Relaxed structures: AgGaSe2O8

Biaxial strain was applied to AgGaSe2O8 in the (001) plane. Positive strain is tensile. Indices refer to the conventional cell of the ordered crystal (C2/m). The atoms and the rest of the lattice relaxed, so that the only stress is the imposed one.

AgGaSe2O8 (C2/m), -1% biaxial strain in the (001) plane, relaxed in r2SCAN:
{"group": "C2/m", "cell": {"a": 8.062, "b": 5.348, "c": 7.327, "beta": 93.04}, "sites": [["Ag", "2a", 0, 0, 0], ["Ga", "2c", 0, 0, 0.5], ["O", "4i", 0.2105, 0.5, 0.0849], ["O", "4i", 0.238, 0, 0.5346], ["O", "8j", 0.0112, 0.2502, 0.3006], ["Se", "4i", 0.1329, 0.5, 0.2829]]}

AgGaSe2O8 (C2/m), -1% biaxial strain in the (001) plane, relaxed in PBEsol:
{"group": "C2/m", "cell": {"a": 8.13, "b": 5.362, "c": 7.335, "beta": 90.48}, "sites": [["Ag", "2a", 0, 0, 0], ["Ga", "2c", 0, 0, 0.5], ["O", "4i", 0.2283, 0.5, 0.0859], ["O", "4i", 0.2366, 0, 0.5315], ["O", "8j", 0.0188, 0.2493, 0.2999], ["Se", "4i", 0.1423, 0.5, 0.2847]]}

AgGaSe2O8 (C2/m), -1% biaxial strain in the (001) plane, relaxed in r2SCAN+D3(BJ)-ATM:
{"group": "C2/m", "cell": {"a": 8.004, "b": 5.343, "c": 7.253, "beta": 94.23}, "sites": [["Ag", "2a", 0, 0, 0], ["Ga", "2c", 0, 0, 0.5], ["O", "4i", 0.2035, 0.5, 0.0811], ["O", "4i", 0.24, 0, 0.5335], ["O", "8j", 0.006, 0.2499, 0.2984], ["Se", "4i", 0.1281, 0.5, 0.2807]]}

AgGaSe2O8 (C2/m), -2% biaxial strain in the (001) plane, relaxed in r2SCAN:
{"group": "C2/m", "cell": {"a": 7.982, "b": 5.294, "c": 7.388, "beta": 93.54}, "sites": [["Ag", "2a", 0, 0, 0], ["Ga", "2c", 0, 0, 0.5], ["O", "4i", 0.2081, 0.5, 0.0864], ["O", "4i", 0.24, 0, 0.5344], ["O", "8j", 0.008, 0.2485, 0.3001], ["Se", "4i", 0.1308, 0.5, 0.2826]]}

AgGaSe2O8 (C2/m), -2% biaxial strain in the (001) plane, relaxed in PBEsol:
{"group": "C2/m", "cell": {"a": 8.049, "b": 5.308, "c": 7.397, "beta": 90.98}, "sites": [["Ag", "2a", 0, 0, 0], ["Ga", "2c", 0, 0, 0.5], ["O", "4i", 0.2259, 0.5, 0.0874], ["O", "4i", 0.2385, 0, 0.5315], ["O", "8j", 0.0157, 0.2476, 0.2995], ["Se", "4i", 0.1403, 0.5, 0.2844]]}

AgGaSe2O8 (C2/m), -2% biaxial strain in the (001) plane, relaxed in r2SCAN+D3(BJ)-ATM:
{"group": "C2/m", "cell": {"a": 7.926, "b": 5.289, "c": 7.318, "beta": 94.64}, "sites": [["Ag", "2a", 0, 0, 0], ["Ga", "2c", 0, 0, 0.5], ["O", "4i", 0.2016, 0.5, 0.0829], ["O", "4i", 0.2419, 0, 0.5333], ["O", "8j", 0.003, 0.2483, 0.2979], ["Se", "4i", 0.1262, 0.5, 0.2805]]}

AgGaSe2O8 (C2/m), -3% biaxial strain in the (001) plane, relaxed in r2SCAN:
{"group": "C2/m", "cell": {"a": 7.903, "b": 5.24, "c": 7.453, "beta": 93.98}, "sites": [["Ag", "2a", 0, 0, 0], ["Ga", "2c", 0, 0, 0.5], ["O", "4i", 0.2058, 0.5, 0.0878], ["O", "4i", 0.2419, 0, 0.5343], ["O", "8j", 0.0048, 0.2468, 0.2995], ["Se", "4i", 0.1288, 0.5, 0.2823]]}

AgGaSe2O8 (C2/m), -3% biaxial strain in the (001) plane, relaxed in PBEsol:
{"group": "C2/m", "cell": {"a": 7.967, "b": 5.254, "c": 7.457, "beta": 91.54}, "sites": [["Ag", "2a", 0, 0, 0], ["Ga", "2c", 0, 0, 0.5], ["O", "4i", 0.2229, 0.5, 0.0882], ["O", "4i", 0.2405, 0, 0.5318], ["O", "8j", 0.0123, 0.2459, 0.2989], ["Se", "4i", 0.1381, 0.5, 0.2837]]}

AgGaSe2O8 (C2/m), -3% biaxial strain in the (001) plane, relaxed in r2SCAN+D3(BJ)-ATM:
{"group": "C2/m", "cell": {"a": 7.846, "b": 5.235, "c": 7.387, "beta": 94.99}, "sites": [["Ag", "2a", 0, 0, 0], ["Ga", "2c", 0, 0, 0.5], ["O", "4i", 0.1999, 0.5, 0.0846], ["O", "4i", 0.2438, 0, 0.5332], ["O", "8j", 0, 0.2466, 0.2975], ["Se", "4i", 0.1245, 0.5, 0.2803]]}

AgGaSe2O8 (C2/m), -3% biaxial strain in the (001) plane, other dimensions held, relaxed in r2SCAN:
{"group": "C2/m", "cell": {"a": 7.897, "b": 5.24, "c": 7.268, "beta": 92.48}, "sites": [["Ag", "2a", 0, 0, 0], ["Ga", "2c", 0, 0, 0.5], ["O", "4i", 0.2098, 0.5, 0.0799], ["O", "4i", 0.2427, 0, 0.5335], ["O", "8j", 0.0061, 0.2477, 0.2982], ["Se", "4i", 0.1312, 0.5, 0.2803]]}

AgGaSe2O8 (C2/m), -3% biaxial strain in the (001) plane, other dimensions held, relaxed in PBEsol:
{"group": "C2/m", "cell": {"a": 7.966, "b": 5.254, "c": 7.277, "beta": 90.08}, "sites": [["Ag", "2a", 0, 0, 0], ["Ga", "2c", 0, 0, 0.5], ["O", "4i", 0.2256, 0.5, 0.9199], ["O", "4i", 0.2416, 0, 0.4692], ["O", "8j", 0.0131, 0.2467, 0.7022], ["Se", "4i", 0.1398, 0.5, 0.7179]]}

AgGaSe2O8 (C2/m), -3% biaxial strain in the (001) plane, other dimensions held, relaxed in r2SCAN+D3(BJ)-ATM:
{"group": "C2/m", "cell": {"a": 7.841, "b": 5.235, "c": 7.188, "beta": 93.76}, "sites": [["Ag", "2a", 0, 0, 0], ["Ga", "2c", 0, 0, 0.5], ["O", "4i", 0.2027, 0.5, 0.0761], ["O", "4i", 0.2446, 0, 0.5321], ["O", "8j", 0.0007, 0.2477, 0.2959], ["Se", "4i", 0.1262, 0.5, 0.278]]}
